Relaxed structures: In0.3125Al0.6875P/Al0.8125Ga0.1875As0.75P0.25 on Al0.75Ga0.25As(001)

Each layer is strained to the substrate's lattice, and an alloy is one quasirandom cell.

Bulk In0.3125Al0.6875P, strained in its (001) plane (11 Al, 5 In and 16 P atoms), relaxed in r2SCAN+rVV10:
32
Lattice="8.0073 0 0 0 8.0073 0 0 0 11.0274" pbc="T T T"
In 0.006 4.038 0.693
Al 4.002 4.037 0.688
In 0.008 7.971 0.689
In 3.998 7.975 0.684
P 5.906 4.117 2.093
P 2.004 0.002 2.248
P 2.102 4.005 2.158
P 6.006 7.902 2.183
Al 2.018 2.019 3.528
In 5.991 2.025 3.528
Al 2.019 5.99 3.519
Al 5.991 5.988 3.522
P 7.997 5.991 4.829
P 0.098 2.01 4.939
P 4.015 6.004 4.853
P 3.904 2.003 4.963
Al 4.004 4.034 6.202
Al 8.006 4.031 6.199
Al 4.003 7.976 6.206
Al 8.006 7.974 6.202
P 6.004 4.002 7.529
P 2.002 4.114 7.468
P 2.011 7.899 7.492
P 5.992 0 7.553
In 2.022 2.017 8.883
Al 5.986 2.017 8.887
Al 2.017 5.99 8.882
Al 5.988 5.989 8.877
P 0.008 6.003 10.134
P 7.908 2.001 10.247
P 3.992 5.905 10.225
P 4.103 2.101 10.337

Bulk Al0.8125Ga0.1875As0.75P0.25, strained in its (001) plane (13 Al, 12 As, 3 Ga and 4 P atoms), relaxed in r2SCAN+rVV10:
32
Lattice="8.0073 0 0 0 8.0073 0 0 0 11.1202" pbc="T T T"
Ga 3.997 0.001 0.69
Al 0.006 8.001 0.695
Al 0 4.011 0.779
Ga 4.004 4.004 0.76
P 2.012 4.012 2.098
P 5.995 4.012 2.098
As 2.006 7.998 2.104
As 6 7.998 2.104
Al 2.008 2.047 3.439
Al 5.999 2.053 3.449
Al 2.048 5.96 3.476
Al 5.957 5.953 3.486
As 0.006 2.025 4.849
As 0.006 5.983 4.844
As 3.997 2.024 4.855
P 3.996 5.98 4.854
Al 0.003 8.004 6.227
Ga 4.001 7.964 6.2
Al 0.042 4.007 6.286
Al 3.961 4.046 6.254
P 2.01 4.011 7.634
As 5.997 4.01 7.63
As 2.007 8.001 7.638
As 6 8 7.635
Al 6.002 2.012 9.037
Al 2.007 2.052 9.002
Al 2.001 5.956 9.011
Al 6.008 5.995 9.047
As 0.009 2.026 10.439
As 3.996 2.024 10.432
As 0.009 5.982 10.439
As 3.996 5.985 10.433

A superlattice of the two layers (34 Al, 17 As, 5 Ga, 9 In and 31 P atoms), relaxed in r2SCAN:
96
Lattice="8.0073 0 0 0 8.0073 0 0 0 33.2282" pbc="T T T"
Al 3.978 4.061 0.73
In 0.03 7.988 0.72
In 3.976 7.954 0.683
In 0.025 4.023 0.759
P 5.898 4.111 2.113
P 2.108 4.013 2.223
P 5.997 7.91 2.178
P 2.014 0 2.29
In 5.98 2.021 3.548
Al 5.989 5.997 3.529
Al 2.026 2.016 3.566
Al 2.019 5.998 3.565
P 7.987 5.996 4.849
P 4.024 6.009 4.877
P 0.092 2.01 4.955
P 3.907 2.003 4.998
Al 4.008 4.038 6.224
Al 8.002 4.033 6.213
Al 4.007 7.977 6.23
Al 8.002 7.978 6.219
P 6.006 4.003 7.547
P 2 4.116 7.48
P 2.009 7.9 7.504
P 5.994 0.002 7.571
In 2.022 2.018 8.894
Al 5.989 2.017 8.9
Al 2.016 5.994 8.89
Al 5.991 5.992 8.887
P 0.009 6.008 10.141
P 3.993 5.911 10.228
P 7.908 1.998 10.26
P 4.106 2.098 10.345
In 0.005 4.042 11.72
Al 4.006 4.04 11.71
In 0.007 7.968 11.731
In 4.003 7.973 11.723
P 5.905 4.129 13.115
P 2.107 4.007 13.167
P 6.007 7.894 13.235
P 2.008 0.002 13.285
Al 2.019 2.034 14.538
In 5.997 2.041 14.542
Al 2.021 5.978 14.536
Al 5.989 5.975 14.573
P 0.105 2.037 15.948
P 0.011 5.965 15.855
P 3.995 5.986 15.887
P 3.908 2.021 15.958
Al 0.019 7.982 17.16
Ga 3.986 7.994 17.19
Al 0.021 4.027 17.265
Ga 3.984 4.017 17.261
P 2.008 4.029 18.607
P 6 4.014 18.564
As 1.996 7.979 18.599
As 6.011 7.996 18.569
Al 2.004 2.043 19.913
Al 6.002 2.052 19.912
Al 2.045 5.961 19.98
Al 5.96 5.953 19.954
As 0.003 2.023 21.318
As 4 2.021 21.32
P 4.005 5.979 21.332
As 8.004 5.982 21.326
Al 3.964 4.04 22.723
Ga 4.004 7.963 22.669
Al 8.006 8.005 22.695
Al 0.039 4.004 22.754
P 2.007 4.009 24.097
As 5.998 4.007 24.1
As 2.005 7.999 24.099
As 6.002 8 24.101
Al 2.003 2.049 25.459
Al 6.004 2.007 25.498
Al 1.997 5.956 25.47
Al 6.01 5.996 25.509
As 0.008 2.015 26.901
As 3.995 2.02 26.876
As 0.009 5.989 26.906
As 3.994 5.984 26.883
Ga 3.995 0.002 28.254
Ga 4.004 3.999 28.319
Al 8.004 4.006 28.344
Al 0.006 8.002 28.297
P 2.013 4.002 29.644
P 5.991 4.007 29.658
As 2.026 8.004 29.692
As 5.978 7.999 29.687
Al 2.03 2.066 31.018
Al 5.974 2.061 31.023
Al 2.071 5.936 31.023
Al 5.932 5.939 31.05
As 0.015 5.988 32.316
As 0.002 2.019 32.357
P 3.982 5.884 32.429
As 3.997 2.121 32.466
